Crystal record: SrRh2O6 (P-31m)

SrRh2O6 was derived from SrIr2O6 (P-31m; itself a constructed crystal) by replacing Ir by Rh.

Method
r2SCAN: meta-GGA DFT (VASP), gave the structure
PBEsol: plane-wave DFT (Quantum ESPRESSO), relaxed for itself
PBEsol+SOC: plane-wave DFT (VASP), at the r2SCAN geometry
MACE-MPA-0: machine-learned potential, relaxed for itself

Computing times, on virtual CPUs of a shared Intel Xeon server
Method | k-points | One run
r2SCAN (VASP) | 7×7×6 | not given
PBEsol (Quantum ESPRESSO) | 7×7×6 | 98 s on 8 CPUs
PBEsol+SOC (VASP) | 7×7×6 | not given
r2SCAN-L (VASP) | 7×7×6 | not given
TPSS (VASP) | 7×7×6 | not given
MACE-MPA-0 | n/a | under 1 s on 1 CPU
One run is the wall time to compute the 9-atom cell from scratch, at fixed geometry with those k-points, plus any analysis of its bands, orbitals and charges, which differs between methods.

r2SCAN tends to overstate a metal's moments. r2SCAN often misses the gap of magnetic compounds like this one. The density of states is a broadened average over interpolated bands, and can be 20% or more from the value at the Fermi level itself. The spins were started parallel, and another order may lie lower.

Structure
data_SrRh2O6
_symmetry_space_group_name_H-M 'P-31m'
_symmetry_Int_Tables_number 162
_cell_length_a 5.192
_cell_length_b 5.192
_cell_length_c 5.341
_cell_angle_alpha 90
_cell_angle_beta 90
_cell_angle_gamma 120
loop_
_atom_site_label
_atom_site_fract_x
_atom_site_fract_y
_atom_site_fract_z
O1 0 0.3722 0.3019
Sr1 0 0 0
Rh1 0.3333 0.6667 0.5

Properties
Formation energy (eV/atom): r2SCAN gives −1.363, MACE-MPA-0 gives −1.334
Spin moment per atom (μB): r2SCAN gives 0.44, PBEsol gives 0.13, PBEsol+SOC gives 0.22
Volume per atom (Å³): r2SCAN gives 13.85, MACE-MPA-0 gives 14.38
Bulk modulus (GPa): MACE-MPA-0 gives 81
Density of states within 0.4 eV of E_F (states/eV per atom): r2SCAN gives 0.41, PBEsol gives 0.76, PBEsol+SOC gives 0.77

It has no band gap in r2SCAN, and the states at the Fermi level are mainly Rh d and O p. The hybrid HSE06 in the program VASP has no result, as it failed a test of convergence.

Stability
At 0 K, MACE-MPA-0 finds no imaginary vibration in a supercell of 72 atoms.